Relaxed structures: W(110) on HfC(001) (rock salt structure)

The metal film is strained to fit the substrate, and the learned potential PET-MAD placed it. DFT then relaxed the substrate's upper half and the film's two nearest planes, with the rest of the film rigid.

The substrate's slab alone (16 C and 16 Hf atoms), relaxed in r2SCAN+rVV10:
32
Lattice="3.2741 3.2741 0 -6.5481 6.5481 0 0 0 27.0326" pbc="T T F"
C -1.637 1.637 5.5
C 1.637 1.636 5.5
C -1.637 4.911 5.5
C -1.637 8.185 5.5
Hf 0 0 5.581
Hf -3.274 3.274 5.581
Hf 0 3.274 5.581
Hf -3.274 6.548 5.581
C 0 0 7.819
Hf -1.637 1.637 7.819
Hf 1.637 1.637 7.819
C -3.274 3.274 7.819
C 0 3.274 7.819
Hf -4.911 4.911 7.819
Hf -1.637 4.911 7.819
C -3.274 6.548 7.819
Hf 0 0 10.106
C -1.637 1.637 10.131
C 1.637 1.637 10.131
Hf -3.274 3.274 10.106
Hf 0 3.274 10.106
C -4.911 4.911 10.131
C -1.637 4.911 10.131
Hf -3.274 6.548 10.106
C 0 0 12.434
Hf -1.637 1.637 12.357
Hf 1.637 1.637 12.357
C -3.274 3.274 12.434
C 0 3.274 12.434
Hf -4.911 4.911 12.357
Hf -1.637 4.911 12.357
C -3.274 6.548 12.434

The strained film alone (24 W atoms), relaxed in r2SCAN+rVV10:
24
Lattice="3.2741 3.2741 0 -6.5481 6.5481 0 0 0 27.0326" pbc="T T F"
W 0.948 1.391 14.727
W -1.235 3.573 14.727
W 1.494 4.119 14.727
W -3.417 5.756 14.727
W -0.689 6.302 14.727
W -2.872 8.484 14.727
W -0.142 2.481 16.871
W 2.587 3.027 16.871
W -2.324 4.664 16.871
W 0.404 5.209 16.871
W -4.507 6.846 16.871
W -1.779 7.392 16.871
W 0.95 1.39 19.106
W -1.232 3.573 19.106
W 1.496 4.118 19.106
W -3.415 5.756 19.106
W -0.687 6.301 19.106
W -2.869 8.484 19.106
W -0.141 2.481 21.341
W 2.587 3.027 21.341
W -2.324 4.664 21.341
W 0.405 5.21 21.341
W -4.507 6.847 21.341
W -1.778 7.393 21.341
